Relaxed point defects in Fe7Co (Im-3m)

Each is one defect in a periodic cell, named by the atoms that it adds and removes. Nearby atoms may have rearranged, and its site needn't be the most stable one. Unless it was free, the lattice is the bulk crystal's, which may come from another functional.

One interstitial Fe atom (Co8Fe57, net moment 161 μB), relaxed in r2SCAN with the lattice free:
65
Lattice="5.7865 5.6966 -5.7073 5.7865 5.7704 5.7811 5.7865 -5.6966 5.7073" pbc="T T T"
Co 5.788 5.7 -5.602
Fe 7.227 4.286 -4.261
Fe 7.235 7.137 -4.236
Co 2.931 2.884 -2.858
Co 8.646 2.884 -2.858
Fe 5.788 2.87 -2.832
Fe 8.679 5.724 -2.816
Fe 4.388 1.441 -1.399
Fe 7.188 1.441 -1.399
Fe 7.24 4.308 -1.392
Fe 10.126 4.317 -1.394
Fe 10.125 7.169 -1.372
Fe 1.74 1.537 -1.328
Fe 9.837 1.537 -1.328
Fe 2.927 -0.017 0.034
Co 5.788 0.009 0.025
Fe 8.649 -0.017 0.034
Fe 8.688 2.869 0.032
Co 5.788 5.728 -0.017
Co 11.575 5.747 0.046
Fe 8.713 5.778 0.036
Fe 5.788 2.923 0.091
Fe 4.34 -1.411 1.443
Fe 7.237 -1.411 1.443
Fe 10.137 -1.41 1.446
Fe 7.515 4.203 1.397
Fe 4.333 1.438 1.463
Fe 7.243 1.438 1.463
Fe 10.128 1.44 1.472
Fe 10.171 4.307 1.467
Fe 12.979 4.307 1.467
Fe 10.143 7.191 1.503
Fe 13.006 7.191 1.503
Fe 5.788 5.12 2.25
Fe 5.788 -2.751 2.882
Fe 5.788 0.034 2.887
Fe 8.685 0.027 2.891
Fe 11.575 0.024 2.901
Fe 5.788 2.835 2.874
Co 8.723 2.861 2.936
Fe 11.575 2.884 2.909
Co 14.427 2.861 2.936
Fe 8.71 5.761 2.925
Fe 11.575 5.761 2.925
Fe 14.44 5.761 2.925
Fe 7.238 -1.38 4.313
Fe 10.123 -1.388 4.315
Fe 7.238 1.472 4.335
Fe 10.134 1.468 4.334
Fe 13.016 1.468 4.334
Fe 7.225 4.346 4.337
Fe 10.143 4.335 4.35
Fe 13.006 4.335 4.35
Fe 5.788 -2.872 5.686
Fe 8.675 -2.828 5.739
Fe 8.651 0.081 5.744
Fe 5.788 2.919 5.766
Fe 8.683 2.915 5.782
Fe 11.575 2.906 5.789
Fe 14.466 2.915 5.782
Fe 9.848 -1.494 7.104
Fe 10.133 1.48 7.213
Fe 13.017 1.48 7.213
Fe 11.575 0.751 9.32
Fe 10.138 -1.351 10.045
